Relaxed crystal structures

MoRu3B4 (P-6m2), relaxed in r2SCAN:
{"group": "P-6m2", "cell": {"a": 5.761, "c": 2.88}, "sites": [["Mo", "1a", 0, 0, 0], ["Ru", "3j", 0.5008, 0.4992, 0], ["B", "1f", "2/3", "1/3", 0.5], ["B", "3k", 0.1718, 0.8282, 0.5]]}

MoRu3Os4 (P-6m2), relaxed in r2SCAN:
{"group": "P-6m2", "cell": {"a": 5.466, "c": 4.326}, "sites": [["Mo", "1a", 0, 0, 0], ["Ru", "3j", 0.5033, 0.4967, 0], ["Os", "1f", "2/3", "1/3", 0.5], ["Os", "3k", 0.1693, 0.8307, 0.5]]}

MoRe3Os4 (P-6m2), relaxed in r2SCAN:
{"group": "P-6m2", "cell": {"a": 5.513, "c": 4.387}, "sites": [["Mo", "1a", 0, 0, 0], ["Re", "3j", 0.5001, 0.4999, 0], ["Os", "1f", "2/3", "1/3", 0.5], ["Os", "3k", 0.1677, 0.8323, 0.5]]}

W3MoOs4 (Pmm2), relaxed in r2SCAN:
{"group": "Pmm2", "cell": {"a": 4.472, "b": 5.585, "c": 4.786}, "sites": [["Mo", "1a", 0, 0, 0.833], ["W", "1b", 0, 0.5, 0.8316], ["W", "1c", 0.5, 0, 0.1853], ["W", "1d", 0.5, 0.5, 0.1853], ["Os", "2g", 0, 0.2503, 0.3328], ["Os", "2h", 0.5, 0.2499, 0.6864]]}

W3MoOs4 (P-6m2), relaxed in r2SCAN:
{"group": "P-6m2", "cell": {"a": 5.55, "c": 4.469}, "sites": [["Mo", "1a", 0, 0, 0], ["W", "3j", 0.4997, 0.5003, 0], ["Os", "1f", "2/3", "1/3", 0.5], ["Os", "3k", 0.1664, 0.8336, 0.5]]}

MoRe3B4 (P-6m2), relaxed in r2SCAN:
{"group": "P-6m2", "cell": {"a": 2.863, "c": 11.96}, "sites": [["Mo", "1a", 0, 0, 0], ["B", "2h", "1/3", "2/3", 0.1346], ["B", "2g", 0, 0, 0.1896], ["Re", "2h", "1/3", "2/3", 0.3183], ["Re", "1b", 0, 0, 0.5]]}

MoRe3B4 (P3m1), relaxed in r2SCAN:
{"group": "P3m1", "cell": {"a": 2.87, "c": 11.925}, "sites": [["Mo", "1a", 0, 0, 0], ["B", "1b", "1/3", "2/3", 0.1339], ["B", "1a", 0, 0, 0.1893], ["Re", "1b", "1/3", "2/3", 0.3174], ["Re", "1a", 0, 0, 0.5008], ["B", "1b", "1/3", "2/3", 0.6274], ["B", "1a", 0, 0, 0.6864], ["Re", "1b", "1/3", "2/3", 0.8126]]}

MoRe4B3 (Cmcm), relaxed in r2SCAN:
{"group": "Cmcm", "cell": {"a": 2.978, "b": 9.241, "c": 13.116}, "sites": [["Mo", "4c", 0, 0.1534, 0.25], ["Re", "8f", 0, 0.4332, 0.1424], ["Re", "8f", 0, 0.1319, 0.0323], ["B", "8f", 0, 0.7447, 0.1282], ["B", "4c", 0, 0.845, 0.25]]}

MoOs3B4 (P-6m2), relaxed in r2SCAN:
{"group": "P-6m2", "cell": {"a": 2.856, "c": 11.769}, "sites": [["Mo", "1a", 0, 0, 0], ["B", "2h", "1/3", "2/3", 0.1339], ["B", "2g", 0, 0, 0.1934], ["Os", "2h", "1/3", "2/3", 0.318], ["Os", "1b", 0, 0, 0.5]]}

MoOs3Si4 (R3), relaxed in r2SCAN:
{"group": "R3", "cell": {"a": 6.726, "c": 8.275}, "sites": [["Mo", "3a", 0, 0, 0.13], ["Os", "9b", 0.3426, 0.4177, 0.2889], ["Si", "3a", 0, 0, 0.8359], ["Si", "9b", 0.291, 0.8908, 0.054]]}

MoRe3Si4 (R3), relaxed in r2SCAN:
{"group": "R3", "cell": {"a": 6.754, "c": 8.333}, "sites": [["Mo", "3a", 0, 0, 0.134], ["Re", "9b", 0.3471, 0.4218, 0.2876], ["Si", "3a", 0, 0, 0.8426], ["Si", "9b", 0.2963, 0.896, 0.052]]}

MoRe3B4 (P-3m1), relaxed in r2SCAN:
{"group": "P-3m1", "cell": {"a": 5.741, "c": 5.956}, "sites": [["Mo", "2d", "1/3", "2/3", 0.8212], ["Re", "6i", 0.1664, 0.8336, 0.1873], ["B", "2d", "1/3", "2/3", 0.441], ["B", "6i", 0.1667, 0.8333, 0.5566]]}

MoRe3B4 (P3m1), relaxed in r2SCAN:
{"group": "P3m1", "cell": {"a": 2.997, "c": 11.078}, "sites": [["Mo", "1a", 0, 0, 0], ["B", "1b", "1/3", "2/3", 0.1414], ["B", "1a", 0, 0, 0.1999], ["Re", "1b", "1/3", "2/3", 0.3374], ["B", "1c", "2/3", "1/3", 0.4584], ["Re", "1a", 0, 0, 0.5709], ["Re", "1b", "1/3", "2/3", 0.7739], ["B", "1c", "2/3", "1/3", 0.881]]}
